Relaxed structures: P-3m1 Co2AlSi2(11-20) on Fm-3m TiC(100)

3 cells of Co2AlSi2(11-20) on 10 of TiC(100), with [1-100] along [01-3]; the film is strained by +1.7% and −0.4% in the plane and −0.2% along its normal. The learned potential PET-MAD placed the film on the substrate, for up to three pairs of terminations. DFT then relaxed up to 6 Å on each side of the interface, with the rest of the substrate held and the rest of the film rigid, and the same atoms of each slab alone.

The interface (18 Al, 60 C, 36 Co, 36 Si and 60 Ti atoms), relaxed in r2SCAN+rVV10:
210
Lattice="3.0589 6.1178 0 -12.2356 6.1178 0 0 0 35.84" pbc="T T F"
C -0.001 0 6.574
C -6.119 3.059 6.574
C -3.06 3.059 6.574
C -0.001 3.059 6.574
C -9.178 6.118 6.574
C -6.119 6.118 6.574
C -3.06 6.118 6.574
C -0.001 6.118 6.574
C -9.178 9.177 6.574
C -6.119 9.177 6.574
Ti -1.531 1.53 6.675
Ti -7.649 4.589 6.675
Ti -4.59 4.589 6.675
Ti -1.531 4.589 6.675
Ti 1.528 4.589 6.675
Ti -10.708 7.648 6.675
Ti -7.649 7.648 6.675
Ti -4.59 7.648 6.675
Ti -1.531 7.648 6.675
Ti -7.649 10.707 6.675
C -1.531 1.529 8.748
C -7.649 4.588 8.748
C -4.59 4.588 8.748
C -1.531 4.588 8.748
C 1.528 4.588 8.748
C -10.708 7.647 8.748
C -7.649 7.647 8.748
C -4.59 7.647 8.748
C -1.531 7.647 8.748
C -7.649 10.706 8.748
Ti -0.001 0.002 8.764
Ti -6.119 3.061 8.764
Ti -3.06 3.061 8.764
Ti -0.001 3.061 8.764
Ti -9.178 6.12 8.764
Ti -6.119 6.12 8.764
Ti -3.06 6.12 8.764
Ti -0.001 6.12 8.764
Ti -9.178 9.178 8.764
Ti -6.119 9.178 8.764
Ti -1.53 1.532 10.908
C -3.059 3.058 10.901
C 0 3.058 10.901
Ti -7.648 4.591 10.908
Ti -4.589 4.591 10.908
Ti -1.531 4.591 10.908
Ti 1.528 4.591 10.908
C -9.177 6.117 10.901
C -6.118 6.117 10.901
C -3.059 6.117 10.901
C 0 6.117 10.901
C 3.059 6.117 10.901
Ti -10.707 7.649 10.908
Ti -7.648 7.649 10.908
Ti -4.589 7.649 10.908
Ti -1.531 7.649 10.908
C -9.177 9.176 10.901
C -6.118 9.176 10.901
C -3.059 9.176 10.901
Ti -7.648 10.708 10.908
Ti -6.119 3.06 13.042
Ti -3.056 3.061 13.05
Ti -3.065 6.111 13.042
Ti 0.008 6.121 13.039
Ti -6.122 9.164 13.049
Ti -0.004 0.006 13.061
C -1.524 1.527 13.068
Ti 0.002 3.055 13.057
C -7.652 4.583 13.091
C -4.591 4.593 13.063
C -1.53 4.587 13.071
C 1.528 4.593 13.079
Ti -9.179 6.12 13.051
Ti -6.118 6.117 13.059
C -10.704 7.648 13.076
C -7.65 7.642 13.082
C -4.598 7.644 13.076
C -1.53 7.653 13.07
Ti -9.177 9.168 13.051
C -7.647 10.704 13.092
Ti -1.528 7.66 15.145
Ti -1.522 1.544 15.222
C -3.057 3.063 15.206
Ti -7.65 4.577 15.171
Ti -4.599 4.59 15.208
Ti -1.52 4.577 15.171
Ti 1.522 4.599 15.19
C -9.18 6.087 15.239
C -3.05 6.122 15.211
C -0.011 6.126 15.22
Ti -10.725 7.647 15.213
Ti -7.642 7.619 15.227
Ti -4.587 7.633 15.191
C -9.173 9.184 15.229
C -3.068 9.172 15.219
Ti -7.647 10.706 15.176
C 0.002 3.068 15.252
C -6.132 6.095 15.261
C -6.115 9.166 15.281
C -9.174 12.231 15.263
Ti -3.028 6.099 17.233
Ti -0.041 6.165 17.232
Ti -9.186 9.172 17.23
Ti -3.059 3.085 17.261
Ti -9.204 6.112 17.288
Ti -6.097 9.109 17.319
Ti -3.03 9.133 17.268
C -1.579 1.533 17.386
Ti 0.004 3.066 17.399
C -4.542 4.616 17.38
Ti -6.11 6.089 17.377
Ti 3.017 6.119 17.372
C -7.669 7.595 17.431
C -4.573 7.619 17.424
C -10.689 7.684 17.362
C -1.52 4.608 17.468
C 1.508 4.628 17.473
C -1.553 7.672 17.518
C -7.637 4.483 17.699
C -7.671 10.684 17.678
Co -2.031 1.535 19.284
Co -4.192 4.875 19.297
Si -10.32 7.973 19.284
Si -4.404 2.328 19.388
Si -1.839 4.164 19.36
Al 0.987 5.087 19.415
Co -8.059 7.274 19.373
Al -4.048 7.446 19.369
Si -8.395 4.839 19.548
Al -7.862 9.575 19.521
Co -6.515 3.765 19.591
Co -10.466 5.691 19.551
Si -0.069 0.731 20.012
Co 0.11 2.963 19.998
Si -6.259 5.994 19.973
Si -2.82 5.632 21.345
Co -2.57 8.036 21.267
Al -5.107 4.237 21.431
Co -0.799 4.745 21.384
Al -9.299 6.466 21.434
Si -0.565 7.044 21.422
Co -6.579 10.171 21.442
Al -1.474 2.407 21.481
Co 1.524 6.079 21.495
Co -4.833 6.686 21.452
Si -6.824 7.821 21.521
Co -8.885 8.8 21.494
Si -4.587 9.162 21.493
Si -8.661 11.162 21.553
Si 1.383 3.724 21.651
Co -0.009 3.008 23.341
Si -0.234 0.603 23.427
Co -2.333 1.622 23.425
Si -4.306 2.615 23.415
Co -6.362 3.617 23.371
Si -2.056 4.089 23.426
Si -8.361 4.677 23.394
Co -4.065 5.032 23.383
Al 0.338 5.391 23.411
Co -10.449 5.72 23.393
Si -6.126 6.056 23.408
Co -8.114 7.077 23.389
Al -3.65 7.386 23.38
Si -10.211 8.112 23.423
Al -7.745 9.458 23.415
Al -1.139 2.312 25.337
Al -5.218 4.351 25.337
Co -0.775 4.677 25.33
Co 1.558 6.065 25.331
Al -9.296 6.391 25.337
Co -4.853 6.716 25.33
Co -2.521 8.104 25.331
Co -8.932 8.755 25.33
Co -6.599 10.143 25.331
Si 1.3 3.634 25.352
Si -2.779 5.674 25.352
Si -0.514 7.11 25.351
Si -6.857 7.713 25.352
Si -4.593 9.149 25.351
Si -8.671 11.188 25.351
Al 0.392 5.37 27.248
Al -3.687 7.409 27.248
Al -7.765 9.448 27.248
Si -0.238 0.599 27.328
Co -2.305 1.64 27.257
Si -4.317 2.638 27.328
Co 0.027 2.985 27.254
Co -6.383 3.679 27.257
Si -2.038 4.029 27.329
Si -8.395 4.677 27.328
Co -4.051 5.024 27.254
Co -10.462 5.719 27.257
Si -6.116 6.068 27.329
Co -8.13 7.063 27.254
Si -10.195 8.107 27.329
Si 1.35 3.703 29.143
Si -2.728 5.742 29.143
Si -0.57 7.043 29.142
Si -6.807 7.782 29.143
Si -4.649 9.083 29.142
Si -8.727 11.122 29.142
Co -0.735 4.675 29.154
Co 1.515 6.069 29.153
Co -4.814 6.714 29.154
Co -2.564 8.109 29.153
Co -8.893 8.753 29.154
Co -6.642 10.148 29.153
Al -1.131 2.309 29.341
Al -5.21 4.348 29.341
Al -9.288 6.388 29.341

The strained slab of P-3m1 Co2AlSi2(11-20) alone (18 Al, 36 Co and 36 Si atoms), relaxed in r2SCAN+rVV10:
90
Lattice="3.0589 6.1178 0 -12.2356 6.1178 0 0 0 23.04" pbc="T T F"
Al 0.388 5.351 6.554
Al -3.691 7.39 6.554
Al -7.769 9.43 6.554
Si -0.188 0.615 6.739
Co -2.27 1.597 6.728
Si -4.266 2.654 6.739
Co -0.012 2.987 6.728
Co -6.348 3.636 6.728
Si -2.095 3.968 6.74
Si -8.345 4.694 6.74
Co -4.091 5.026 6.728
Co -10.427 5.676 6.728
Si -6.173 6.008 6.74
Co -8.169 7.066 6.728
Si -10.252 8.047 6.74
Al -1.141 2.292 8.632
Si 1.292 3.634 8.565
Al -5.22 4.331 8.632
Co -0.773 4.685 8.633
Si -2.786 5.673 8.565
Co 1.549 6.015 8.634
Al -9.298 6.37 8.632
Co -4.851 6.725 8.633
Si -0.516 7.068 8.565
Si -6.865 7.712 8.565
Co -2.53 8.055 8.634
Co -8.93 8.764 8.633
Si -4.594 9.107 8.565
Co -6.608 10.094 8.634
Si -8.673 11.146 8.565
Si -0.225 0.554 10.541
Si -4.303 2.593 10.541
Si -2.058 4.029 10.542
Si -8.382 4.632 10.541
Si -6.136 6.068 10.542
Si -10.215 8.108 10.542
Co -2.303 1.597 10.553
Co 0.021 2.985 10.553
Co -6.382 3.637 10.553
Co -4.058 5.024 10.553
Al 0.388 5.35 10.555
Co -10.46 5.676 10.553
Co -8.136 7.064 10.553
Al -3.691 7.389 10.555
Al -7.769 9.429 10.555
Al -1.143 2.291 12.486
Si 1.297 3.613 12.5
Al -5.221 4.33 12.486
Co -0.778 4.656 12.478
Si -2.782 5.653 12.5
Co 1.554 6.044 12.479
Al -9.3 6.37 12.486
Co -4.857 6.695 12.478
Si -0.518 7.089 12.499
Si -6.861 7.692 12.5
Co -2.524 8.083 12.479
Co -8.935 8.734 12.478
Si -4.596 9.128 12.499
Co -6.603 10.122 12.479
Si -8.675 11.168 12.499
Co -2.308 1.619 14.405
Co 0.024 2.964 14.402
Co -6.387 3.658 14.405
Co -4.055 5.003 14.402
Al 0.388 5.349 14.396
Co -10.465 5.698 14.405
Co -8.133 7.042 14.402
Al -3.69 7.388 14.396
Al -7.769 9.427 14.396
Si -0.242 0.578 14.476
Si -4.32 2.617 14.476
Si -2.041 4.008 14.477
Si -8.399 4.656 14.476
Si -6.12 6.047 14.477
Si -10.198 8.086 14.477
Si 1.347 3.682 16.291
Co -0.739 4.654 16.302
Si -2.732 5.721 16.291
Co 1.511 6.048 16.301
Co -4.818 6.693 16.302
Si -0.574 7.022 16.291
Si -6.81 7.761 16.291
Co -2.567 8.088 16.301
Co -8.896 8.732 16.302
Si -4.653 9.062 16.291
Co -6.646 10.127 16.301
Si -8.731 11.101 16.291
Al -1.135 2.288 16.489
Al -5.213 4.327 16.489
Al -9.291 6.367 16.489
